Relaxed structures: amorphous SiO2/HfO2 with an oxide layer of 50% Be and 50% W

Each slab has the added oxide between SiO2 below and HfO2 above. Learned potentials melted, quenched and relaxed it. DFT then relaxed only its middle, for up to 12 steps.

A slab (Be4Hf24O112Si24W4), relaxed in r2SCAN:
168
Lattice="10.5 0 0 0 10.5 0 0 0 29" pbc="T T F"
O 3.78 10.468 5.089
O 1.109 0.936 5.168
O 6.567 9.819 5.348
O 9.047 0.356 5.379
O 8.426 7.992 5.506
Si 2.573 0.771 5.849
Si 8.095 9.594 5.88
Si 10.237 1.318 6.003
O 10.096 2.97 6.013
O 6.473 6.124 6.005
Si 5.128 10.182 6.013
O 3.135 2.263 6.187
O 8.878 5.301 6.252
Si 7.968 6.648 6.362
O 5.051 3.951 6.533
O 5.435 1.147 6.695
O 4.681 8.892 6.899
Si 4.541 2.48 6.983
Si 9.962 4.317 6.975
Si 5.628 5.337 7.156
O 0.673 5.413 7.255
O 2.347 10.496 7.284
O 8.275 9.634 7.493
O 10.433 0.871 7.558
O 2.32 7.533 7.673
O 4.578 6.407 7.763
O 7.896 7.128 7.931
Si 3.906 7.888 7.912
Si 0.96 6.769 8.149
O 10.276 7.886 8.136
Si 1.273 0.52 8.389
O 9.624 3.639 8.422
O 6.603 4.826 8.354
Si 8.754 8.41 8.445
O 4.354 2.448 8.59
O 1.843 1.914 9.029
O 4.097 8.698 9.27
Si 3.16 2.629 9.695
Si 10.031 4.562 9.749
O 0.895 5.848 9.654
O 1.031 10.029 9.665
O 2.903 4.255 9.756
Si 7.138 5.124 9.845
O 8.748 5.48 9.948
O 8.13 8.674 9.905
O 6.513 6.503 10.36
O 3.498 6.684 10.625
Si 2.425 5.47 10.685
O 6.778 3.883 10.789
Si 4.179 8.177 10.785
O 10.377 3.61 10.938
Si 7.119 7.888 10.946
O 9.979 1.02 11.119
O 3.398 2.106 11.172
Si 0.506 10.286 11.211
O 5.677 8.546 11.309
O 10.368 8.909 11.731
O 3.244 9.07 11.719
Si 9.903 2.415 11.973
O 1.911 5.202 12.115
O 8.013 7.719 12.246
Si 6.86 3.175 12.269
O 1.61 0.179 12.392
O 8.369 2.6 12.407
Be 4.191 2.09 12.477
O 5.688 2.154 12.523
Si 9.523 7.979 12.801
O 10.318 6.638 12.976
Be 1.744 1.634 13.116
O 0.466 2.409 13.143
Be 1.146 5.934 13.225
O 6.732 4.368 13.378
W 2.631 9.198 13.512
O 2.297 7.521 13.641
O 3.186 1.908 13.78
O 9.233 8.841 14.172
O 4.215 9.498 14.34
O 1.243 5.188 14.644
O 7.941 6.54 14.778
O 1.475 9.824 14.771
W 6.775 5.227 15.014
Be 8.034 8.068 15.161
O 5.259 5.955 15.269
O 6.579 8.768 15.404
O 6.323 0.915 15.484
Si 3.15 2.197 15.451
O 1.535 2.174 15.7
W 5.413 10.03 15.813
Hf 10.302 9.42 15.904
O 3.851 3.484 16.05
O 9.736 0.939 16.072
O 0.826 7.453 16.053
O 3.705 0.802 16.202
W 0.819 5.69 16.275
Si 0.12 2.291 16.425
O 10.159 3.912 16.439
O 7.357 4.26 16.406
O 8.858 8.183 16.463
O 2.209 5.371 17.291
O 5.18 9.827 17.673
O 0.106 2.062 18.046
O 10.197 6.004 17.977
O 10.456 9.519 17.999
Hf 3.903 4.17 18.116
O 4.932 5.81 18.062
O 7.65 6.184 18.095
O 5.189 2.466 18.166
O 8.021 2.462 18.236
Hf 8.647 4.416 18.163
O 7.791 9.586 18.248
O 2.632 2.48 18.259
Hf 3.869 0.923 18.36
Hf 8.795 7.789 18.465
Hf 8.926 0.724 18.607
O 2.087 7.651 19.347
O 2.278 0.377 19.481
Hf 1.078 5.981 19.636
Hf 6.11 6.1 19.593
Hf 1.19 2.571 19.661
Hf 6.466 2.568 19.705
O 2.279 4.405 19.686
Hf 1.104 9.311 19.689
Hf 6.258 9.444 19.682
O 7.437 4.365 19.778
O 10.207 4.133 19.886
O 7.46 0.757 20.024
O 7.431 7.791 19.952
O 4.917 0.656 20.081
O 10.232 0.71 20.14
O 4.934 4.173 20.094
O 10.129 7.704 20.083
O 4.967 7.834 20.115
O 0.821 2.471 21.746
O 0.824 5.967 21.744
O 0.823 9.468 21.746
O 6.074 2.471 21.752
O 6.074 5.973 21.753
O 6.077 9.468 21.75
O 3.549 2.474 21.948
O 8.794 2.472 21.94
O 3.547 5.975 21.947
O 8.797 5.975 21.939
O 3.546 9.476 21.948
O 8.798 9.472 21.94
Hf 4.662 0.724 22.239
Hf 9.912 0.724 22.228
Hf 4.663 4.226 22.237
Hf 9.911 4.223 22.226
Hf 4.661 7.726 22.238
Hf 9.913 7.723 22.227
Hf 2.075 2.473 23.332
Hf 7.328 2.471 23.334
Hf 2.075 5.971 23.333
Hf 7.33 5.973 23.334
Hf 2.073 9.472 23.334
Hf 7.33 9.47 23.334
O 0.782 0.723 23.701
O 6.036 0.722 23.709
O 0.781 4.223 23.7
O 6.035 4.226 23.709
O 0.781 7.723 23.701
O 6.035 7.728 23.708
O 3.222 0.724 23.763
O 8.478 0.722 23.756
O 3.223 4.223 23.76
O 8.476 4.223 23.753
O 3.221 7.723 23.761
O 8.478 7.721 23.757

A slab (Be4Hf24O112Si24W4), relaxed in r2SCAN:
168
Lattice="10.5 0 0 0 10.5 0 0 0 29" pbc="T T F"
O 2.121 7.28 5.149
O 0.8 4.905 5.165
O 0.813 2.128 5.511
O 10.127 7.461 5.52
O 3.674 9.359 5.455
O 4.831 1.484 5.559
O 3.021 3.514 5.626
Si 0.868 6.426 5.733
O 6.137 9.443 5.79
Si 1.425 3.586 5.914
O 0.05 10.174 5.923
Si 4.831 10.38 6.033
Si 3.241 7.932 6.121
Si 4.372 2.923 6.314
O 5.405 4.219 6.299
O 4.287 6.705 6.306
O 6.742 6.724 6.542
Si 9.913 8.779 6.474
Si 0.687 0.964 6.66
O 8.355 8.876 6.704
Si 6.857 8.357 6.786
Si 5.452 5.758 6.912
O 2.126 0.716 7.403
O 1.055 6.288 7.352
O 1.073 3.748 7.489
O 2.691 8.242 7.639
O 4.603 10.493 7.625
O 10.264 1.556 7.884
O 4.023 2.496 7.858
O 0.096 8.623 7.936
Si 1.317 7.613 8.242
Si 3.498 0.993 8.255
O 6.269 8.581 8.272
O 5.309 5.519 8.519
Si 0.381 2.865 8.643
O 2.827 4.684 9.326
O 0.102 4.316 9.522
Si 4.379 4.985 9.727
O 1.319 6.877 9.714
O 3.459 0.752 9.839
Si 6.611 8.808 9.837
O 1.014 2.064 9.883
Si 1.399 5.235 9.943
O 7.209 10.311 10.041
O 5.242 3.785 10.363
O 7.664 7.683 10.364
O 7.406 2.418 10.733
O 5.222 8.582 10.669
O 4.222 6.131 10.851
O 7.529 5.105 11.028
Si 7.815 0.886 11.089
O 9.437 0.863 11.078
Si 6.628 3.763 11.204
Si 0.404 1.461 11.276
Si 3.054 0.839 11.428
O 1.495 0.326 11.617
O 1.618 5 11.583
Si 7.659 6.637 11.636
Si 4.844 7.361 11.672
O 3.046 2.456 11.807
O 0.53 2.689 12.358
Si 1.955 3.496 12.414
O 6.218 6.912 12.402
O 3.918 10.447 12.403
O 7.278 0.464 12.549
O 8.9 6.879 12.585
O 3.638 7.715 12.733
O 6.208 3.662 12.762
Be 3.832 9.251 13.296
Hf 2.089 6.258 13.49
O 2.502 4.249 13.7
Be 9.732 7.535 13.656
O 0.851 7.794 13.676
Si 7.556 0.661 14.128
Si 6.818 3.47 14.224
O 8.4 3.886 14.221
O 9.119 0.879 14.373
O 0.303 5.428 14.543
O 6.706 1.93 14.678
O 4.347 9.214 14.749
O 6.96 9.867 14.901
O 9.388 8.279 15.002
Be 0.473 8.579 15.086
O 0.073 2.777 15.301
O 6.065 4.375 15.334
O 2.942 6.354 15.309
O 6.005 7.13 15.38
O 0.82 10.127 15.412
W 9.644 4.399 15.515
W 5.749 8.827 15.813
O 8.355 5.888 15.911
W 10.284 0.981 15.956
Be 6.678 5.794 16.038
O 0.808 7.55 16.435
O 4.377 1.867 16.695
W 1.914 6.152 16.802
O 8.894 0.368 16.888
Hf 8.962 7.664 16.861
Hf 4.966 3.674 16.989
O 0.64 4.876 17.014
O 8.981 3.743 17.124
O 7.205 8.515 17.262
O 4.955 9.357 17.356
O 3.193 4.45 17.463
O 6.072 5.644 17.482
O 0.518 1.446 17.584
Hf 3.884 0.637 18.221
O 2.518 9.69 18.17
O 2.674 6.762 18.258
O 9.444 6.276 18.427
O 9.663 8.923 18.376
O 5.961 0.743 18.745
O 5.947 3.366 18.678
Hf 9.75 0.435 18.964
Hf 9.49 4.275 19.02
O 3.169 2.165 19.257
O 8.74 2.291 19.319
Hf 6.238 9.132 19.267
Hf 6.116 5.947 19.397
O 4.871 7.59 19.449
Hf 2.743 3.995 19.476
Hf 2.849 8.418 19.584
O 7.468 7.526 19.746
Hf 6.818 2.088 19.847
O 0.829 4.516 19.87
Hf 9.695 7.683 19.911
O 7.847 4.851 20.037
O 4.33 9.988 20.042
O 7.91 10.384 20.046
O 4.365 5.012 20.074
O 1.082 7.505 20.08
O 0.683 10.38 20.106
O 2.639 3.618 21.661
O 6.136 3.619 21.663
O 9.638 3.614 21.665
O 2.638 8.866 21.677
O 6.136 8.867 21.677
O 9.637 8.863 21.676
O 2.639 0.892 21.865
O 6.141 0.892 21.867
O 9.639 0.886 21.869
O 2.638 6.144 21.862
O 6.143 6.144 21.867
O 9.64 6.142 21.863
Hf 0.889 5.029 22.147
Hf 4.389 5.032 22.147
Hf 7.891 5.03 22.151
Hf 0.89 10.277 22.161
Hf 4.389 10.279 22.161
Hf 7.888 10.277 22.163
Hf 2.64 2.368 23.247
Hf 6.139 2.367 23.248
Hf 9.64 2.363 23.249
Hf 2.639 7.611 23.256
Hf 6.141 7.613 23.258
Hf 9.641 7.61 23.256
O 0.892 3.658 23.618
O 4.385 3.66 23.618
O 7.885 3.656 23.62
O 0.889 8.905 23.632
O 4.388 8.905 23.632
O 7.884 8.904 23.634
O 0.89 1.22 23.679
O 4.389 1.221 23.677
O 7.889 1.218 23.682
O 0.888 6.464 23.678
O 4.389 6.465 23.676
O 7.894 6.463 23.681

A slab (Be4Hf24O112Si24W4), relaxed in r2SCAN:
168
Lattice="10.5 0 0 0 10.5 0 0 0 29" pbc="T T F"
O 8.537 1.519 5.109
O 7.627 9.33 5.145
O 7.318 6.586 5.211
O 9.685 7.836 5.341
O 8.149 4.062 5.384
O 0.241 3.421 5.452
O 1.026 5.926 5.615
Si 7.677 0.293 5.84
Si 9.214 2.897 5.768
O 5.529 4.662 5.756
Si 8.112 7.9 5.775
Si 7.079 5.138 5.945
O 2.837 4.144 6.003
Si 0.442 7.311 6.194
O 6.146 0.677 6.273
Si 1.261 4.443 6.253
O 1.574 8.473 6.46
Si 4.309 4.074 6.681
O 4.557 2.524 6.994
O 8.451 0.153 7.257
O 9.367 2.627 7.366
O 7.882 7.853 7.396
O 7.405 5.312 7.537
Si 5.653 1.527 7.592
O 10.353 6.924 7.645
O 3.285 7.091 7.757
Si 2.449 8.462 7.843
O 0.984 4.418 7.873
Si 8.473 1.536 8.126
O 4.376 4.827 8.116
O 7.002 2.208 8.196
O 3.362 9.729 8.191
Si 7.291 6.694 8.385
O 5.745 7.101 8.534
Si 4.351 6.326 8.692
O 4.92 0.971 8.931
O 1.4 8.458 9.081
Si 0.092 7.477 9.186
Si 0.914 4.638 9.446
Si 3.643 0.134 9.506
O 8.985 1.344 9.633
O 10.094 3.811 9.818
O 7.822 6.01 9.792
O 0.707 6.143 9.936
O 9.352 8.11 9.907
O 2.255 0.928 9.994
O 2.147 4.001 10.299
O 4.133 6.259 10.316
Si 9.43 2.583 10.556
O 4.168 9.907 10.815
Si 7.752 4.99 11.024
O 8.121 3.384 11.145
Si 1.548 1.194 11.431
O 0.044 1.888 11.522
O 6.236 5.027 11.565
Be 5.418 10.059 11.578
Si 4.778 5.726 11.705
Si 2.382 3.906 11.908
O 6.446 8.997 11.872
O 8.851 5.647 12.096
O 1.318 10.263 12.229
O 2.442 2.287 12.265
O 3.795 4.595 12.314
O 1.209 4.656 12.702
O 9.976 8.175 12.679
O 5.453 0.682 12.825
O 5.021 6.92 12.801
Si 8.978 6.966 13.005
Si 6.132 8.063 13.101
Si 0.282 9.482 13.186
Be 10.463 4.595 13.434
Be 6.581 1.504 13.514
O 9.655 0.102 13.636
O 7.986 1.985 13.619
O 7.56 7.403 13.627
O 9.837 6.076 14.233
Si 5.04 0.052 14.307
O 10.117 3.298 14.263
O 5.501 9.005 14.343
W 9.488 1.672 14.616
O 1.04 9.03 14.558
O 3.571 0.344 14.886
O 6.107 1.135 15.021
O 0.486 1.058 15.634
O 6.287 3.658 15.655
O 4.112 5.736 15.667
Hf 1.987 10.189 15.803
O 1.437 6.482 15.952
W 10.135 6.303 16.079
O 8.402 1.533 16.21
O 3.198 8.445 16.312
O 9.257 7.791 16.465
W 6.555 2.296 16.62
O 9.39 4.752 16.568
W 3.233 6.721 16.73
O 5.28 1.168 17.31
O 2.174 10.369 17.862
O 7.789 2.767 18.132
O 5.486 3.432 18.132
O 2.298 5.642 18.058
O 10.347 6.358 18.271
O 4.541 6.63 18.283
O 7.732 9.781 18.264
O 10.227 9.757 18.341
O 2.813 2.726 18.42
O 7.792 6.284 18.359
O 10.291 2.762 18.487
Hf 3.758 0.85 18.638
Hf 9.085 0.988 18.59
Hf 9.08 4.558 18.647
Hf 8.949 8.084 18.617
O 4.659 9.512 18.744
Hf 3.789 4.448 18.763
Be 4.046 8.097 19.235
O 2.439 8.017 19.57
Hf 1.2 9.748 19.74
Hf 1.243 6.273 19.82
Hf 6.421 6.319 19.834
Hf 6.391 9.782 19.806
Hf 1.278 2.706 19.871
Hf 6.495 2.829 19.857
O 7.625 1.084 20.002
O 7.631 4.497 20.099
O 7.56 8.061 20.115
O 2.357 0.915 20.183
O 5.1 1.171 20.226
O 2.384 4.508 20.239
O 10.337 0.966 20.265
O 5.094 4.604 20.314
O 10.357 4.634 20.258
O 10.382 8.002 20.259
O 5.097 7.886 20.391
O 6.257 9.791 21.95
O 1.012 2.775 21.972
O 6.26 2.78 21.951
O 1.011 6.28 21.975
O 6.258 6.284 21.954
O 1.012 9.782 21.973
O 3.731 2.783 22.155
O 8.985 2.777 22.159
O 3.728 6.284 22.151
O 8.985 6.281 22.162
O 3.728 9.783 22.153
O 8.985 9.78 22.157
Hf 4.848 1.034 22.434
Hf 4.846 4.534 22.435
Hf 4.845 8.035 22.432
Hf 10.103 1.029 22.454
Hf 10.1 4.529 22.456
Hf 10.101 8.031 22.456
Hf 7.508 2.778 23.54
Hf 7.508 6.282 23.541
Hf 7.508 9.782 23.538
Hf 2.267 2.78 23.554
Hf 2.267 6.281 23.554
Hf 2.267 9.781 23.555
O 0.972 1.033 23.931
O 6.215 1.038 23.91
O 0.97 4.531 23.931
O 6.215 4.535 23.908
O 0.971 8.033 23.931
O 6.215 8.04 23.904
O 3.416 1.03 23.971
O 8.658 1.028 23.973
O 3.414 4.533 23.969
O 8.654 4.528 23.972
O 3.415 8.031 23.97
O 8.655 8.032 23.974

A slab (Be4Hf24O112Si24W4), relaxed in r2SCAN:
168
Lattice="10.5 0 0 0 10.5 0 0 0 29" pbc="T T F"
O 0.289 7.352 5.212
O 8.168 8.371 5.21
O 5.524 9.154 5.341
O 7.539 0.433 5.37
O 8.546 5.795 5.419
O 2.95 8.216 5.416
O 7.878 3.098 5.745
Si 9.219 7.242 5.744
Si 7.068 9.426 5.812
O 3.415 0.221 6.072
O 9.895 1.526 6.139
O 10.325 4.081 6.117
Si 1.636 7.568 6.138
Si 4.06 9.236 6.071
Si 8.265 1.59 6.247
Si 8.732 4.411 6.238
O 1.94 2.366 6.265
Si 0.412 2.685 6.681
O 2.099 6.208 6.911
Si 2.875 1.327 7.116
O 1.203 8.597 7.328
O 9.375 7.399 7.362
O 7.112 9.356 7.444
O 4.313 8.902 7.622
O 7.849 1.303 7.826
O 4.19 2.051 7.762
O 8.316 4.594 7.782
Si 10.303 8.498 8.125
O 9.588 9.929 8.075
O 1.874 0.763 8.306
O 0.317 2.795 8.31
O 5.764 4.244 8.311
O 3.12 4.274 8.336
Si 2.657 5.803 8.385
Si 8.041 10.284 8.411
Si 4.426 3.384 8.664
O 3.954 6.67 8.841
Si 7.217 4.543 8.96
Si 3.95 8.257 9.07
Si 1.052 1.729 9.335
O 1.6 6.111 9.602
O 10.454 8.106 9.677
O 7.037 5.941 9.833
O 2.523 8.571 9.801
O 7.643 9.949 9.905
O 7.757 3.442 10.015
O 10.401 0.993 10.215
O 4.575 3.069 10.213
O 5.037 8.621 10.218
Si 1.336 7.563 10.352
O 2.137 2.234 10.461
O 4.189 0.511 10.63
Si 3.67 2.005 11.021
Si 7.254 6.267 11.398
Si 7.688 9.432 11.431
Si 4.806 9.727 11.385
Si 7.926 3.454 11.632
O 7.791 7.79 11.611
Si 9.873 1.061 11.739
O 1.17 7.578 11.932
O 9.213 2.512 12.024
O 8.192 5.077 12.012
O 6.274 9.897 12.063
O 8.911 10.289 12.079
O 6.63 2.922 12.326
O 5.808 6.079 12.327
O 3.993 2.264 12.549
O 3.801 9.286 12.57
O 0.671 0.856 12.727
Be 5.46 2.357 13.097
Be 0.843 8.268 13.24
O 3.01 5.359 13.691
W 4.834 5.367 13.739
O 1.643 3.107 13.836
Si 1.539 1.491 13.912
O 9.946 8.393 13.994
O 6.052 1.162 14.129
Si 3.271 9.511 14.082
O 5.215 3.769 14.24
O 2.97 0.677 14.3
O 1.817 8.878 14.269
O 0.107 5.353 14.825
O 7.299 7.881 14.882
W 1.717 4.664 15.038
O 7.897 5.202 14.995
Hf 9.04 7.054 15.028
O 4.386 8.949 15.104
O 5.077 6.224 15.246
O 8.352 0.438 15.386
O 0.85 1.105 15.357
Hf 10.046 10.055 15.742
W 6.58 1.093 15.79
O 7.246 2.836 15.935
Hf 5.806 8.008 16.114
O 2.276 5.972 16.222
O 4.808 1.489 16.301
O 1.915 3.408 16.317
Hf 2.849 1.408 16.514
W 7.64 4.51 16.623
O 9.608 8.155 16.602
O 6.467 9.85 16.648
O 2.635 10.074 17.088
O 7.185 6.29 17.163
O 9.275 4.345 17.259
O 10.05 0.22 17.579
O 6.827 1.279 17.968
O 6.414 4.107 18.1
Be 9.475 7.658 18.102
O 5.669 8.094 18.227
O 3.448 4.604 18.323
Hf 2.12 6.277 18.261
O 0.042 6.456 18.32
O 3.059 1.62 18.479
Hf 6.775 9.825 18.718
O 2.72 7.991 18.802
Be 4.96 4.46 18.882
O 8.2 8.221 18.897
Hf 3.03 9.954 19.014
O 0.771 2.841 19.076
Hf 10.042 4.555 19.244
Hf 6.792 6.653 19.238
Hf 10.095 1.185 19.28
Hf 6.798 2.456 19.512
O 8.751 2.911 19.454
Hf 2.826 3.212 19.634
O 5.003 10.352 19.702
O 1.304 0.112 19.843
O 4.889 3.134 19.817
O 8.351 5.49 19.839
O 5.157 5.703 19.814
O 8.235 0.35 19.853
O 1.489 5.067 19.858
O 3.15 1.595 21.467
O 6.647 1.592 21.466
O 10.15 1.589 21.465
O 3.143 6.843 21.461
O 6.649 6.84 21.463
O 10.152 6.84 21.463
O 3.148 4.316 21.657
O 6.65 4.315 21.657
O 10.149 4.312 21.653
O 3.15 9.569 21.658
O 6.649 9.565 21.655
O 10.149 9.564 21.654
Hf 1.4 0.185 21.948
Hf 4.9 0.185 21.95
Hf 8.4 0.182 21.948
Hf 1.398 5.434 21.945
Hf 4.899 5.432 21.945
Hf 8.401 5.431 21.946
Hf 3.149 2.849 23.05
Hf 6.649 2.847 23.049
Hf 10.149 2.848 23.048
Hf 3.148 8.097 23.046
Hf 6.649 8.097 23.045
Hf 10.149 8.097 23.046
O 1.399 1.557 23.421
O 4.9 1.558 23.422
O 8.399 1.556 23.417
O 1.399 6.806 23.419
O 4.895 6.807 23.413
O 8.401 6.806 23.416
O 1.397 3.999 23.475
O 4.898 3.999 23.475
O 8.401 3.998 23.476
O 1.398 9.248 23.475
O 4.899 9.247 23.475
O 8.398 9.247 23.474

A slab (Be4Hf24O112Si24W4), relaxed in r2SCAN:
168
Lattice="10.5 0 0 0 10.5 0 0 0 29" pbc="T T F"
O 8.62 4.161 5.074
O 0.747 5.16 5.232
O 5.714 4.137 5.267
O 2.702 7.331 5.36
O 5.277 7.773 5.546
O 3.892 2.138 5.694
Si 7.195 4.681 5.745
O 7.341 6.293 5.684
Si 10.064 4.243 5.894
Si 2.022 5.938 5.949
O 3.81 9.864 5.872
O 3.202 4.806 5.983
Si 4.367 3.67 6.117
Si 3.845 8.242 6.114
O 0.061 2.708 6.243
O 7.486 8.92 6.332
Si 6.628 7.547 6.4
O 9.301 0.423 6.513
Si 3.911 0.792 6.652
O 9.757 8.275 7.246
Si 8.727 9.537 7.164
O 7.202 4.192 7.283
O 9.688 4.899 7.345
O 1.394 6.51 7.332
Si 9.943 1.676 7.367
O 5.21 1.019 7.648
O 2.667 0.768 7.663
O 4.679 3.568 7.706
O 3.847 7.892 7.718
O 6.277 7.185 7.967
Si 0.535 7.675 8.052
Si 8.517 4.153 8.202
O 8.979 2.593 8.319
O 1.433 8.998 8.296
O 0.371 0.977 8.499
Si 5.148 2.332 8.635
O 8.257 10.079 8.614
Si 1.675 0.043 8.7
Si 4.896 7.31 8.825
O 0.049 6.983 9.448
O 6.44 2.801 9.527
O 4.359 5.972 9.523
O 8.302 4.473 9.739
O 4.191 1.948 9.898
O 5.029 8.47 9.922
Si 8.252 0.074 10.188
O 2.163 10.467 10.186
Si 7.699 3.122 10.517
O 8.38 1.644 10.641
O 9.589 9.882 10.797
Si 3.58 5.596 10.913
O 2.123 6.279 10.914
Si 0.528 6.547 10.941
O 6.8 10.138 10.866
O 3.324 4.036 11.045
Si 5.427 9.344 11.192
Si 3.947 2.594 11.393
O 10.166 5.302 11.563
Si 2.552 0.132 11.721
O 4.084 9.997 11.815
O 0.303 7.798 11.912
O 7.83 3.835 11.997
O 2.813 1.664 12.077
O 4.598 6.04 12.104
Si 10.324 9.311 12.141
O 5.197 2.7 12.403
O 5.854 8.295 12.4
Si 8.889 4.993 12.537
O 1.222 10.106 12.524
O 8.142 6.393 12.881
Si 4.764 7.249 13.175
O 9.103 9.242 13.201
O 1.388 3.253 13.422
O 3.293 7.737 13.509
Be 5.522 3.353 13.718
Hf 7.611 8.08 13.748
O 9.399 4.337 13.97
O 1.333 5.855 14.284
Be 2.56 6.792 14.443
O 6.575 9.936 14.426
O 5.751 7.033 14.461
O 6.807 2.529 14.679
W 0.881 4.163 14.748
O 4.954 4.344 14.681
W 6.327 0.884 15.409
O 8.465 7.772 15.536
O 10.329 10.166 15.639
O 10.188 2.541 15.655
Hf 8.293 3.747 15.827
O 3.322 6.563 15.773
O 2.087 3.761 16.023
O 7.248 5.355 16.103
Hf 5.216 5.628 16.057
O 4.762 0.924 16.182
O 9.934 5.06 16.262
O 2.21 0.886 16.526
W 0.437 1.018 16.471
W 9.399 6.743 16.682
O 7.438 0.786 16.766
O 0.467 7.482 16.907
Be 2.828 3.899 17.453
Hf 2.736 7.22 17.542
O 4.467 4.395 17.611
O 8.294 3.404 17.727
O 1.939 5.354 18.021
O 4.667 7.114 17.963
O 2.252 9.203 17.953
Hf 3.493 0.594 18.227
O 10.444 0.888 18.181
O 8.636 6.683 18.262
O 5.084 9.706 18.277
O 2.965 2.576 18.474
O 8.411 9.543 18.532
Hf 6.754 0.342 18.78
O 5.255 1.684 19.046
Be 9.375 0.253 19.18
Hf 4.624 3.582 19.466
O 8.305 1.442 19.586
Hf 8.378 3.446 19.697
O 2.692 7.325 19.747
Hf 5.057 8.18 19.703
O 0.067 7.309 19.847
Hf 1.414 8.952 19.809
Hf 1.32 5.599 19.858
O 6.711 7.228 19.929
Hf 8.527 8.079 19.866
O 6.564 4.174 20.086
O 10.076 4.538 20.187
O 3.044 10.176 20.172
O 3.113 4.666 20.329
O 10.108 9.856 20.294
O 6.538 9.704 20.364
O 1.353 3.297 21.926
O 4.851 3.303 21.923
O 8.36 3.297 21.926
O 1.356 8.546 21.934
O 8.364 8.546 21.934
O 4.855 8.551 21.931
O 1.352 0.574 22.129
O 4.853 0.576 22.123
O 8.356 0.573 22.128
O 1.354 5.825 22.127
O 4.856 5.829 22.119
O 8.357 5.826 22.123
Hf 3.105 4.715 22.407
Hf 6.605 4.716 22.407
Hf 10.105 4.712 22.411
Hf 3.102 9.963 22.416
Hf 6.603 9.964 22.415
Hf 10.105 9.961 22.42
Hf 8.354 2.05 23.512
Hf 1.353 2.052 23.514
Hf 4.852 2.052 23.508
Hf 1.356 7.298 23.518
Hf 4.857 7.299 23.513
Hf 8.358 7.296 23.517
O 3.104 0.906 23.938
O 6.601 0.906 23.936
O 10.102 0.904 23.942
O 3.102 3.347 23.882
O 6.602 3.346 23.878
O 10.103 3.346 23.887
O 3.109 6.152 23.935
O 6.606 6.153 23.934
O 10.105 6.151 23.939
O 3.104 8.595 23.89
O 6.607 8.595 23.887
O 10.108 8.593 23.896
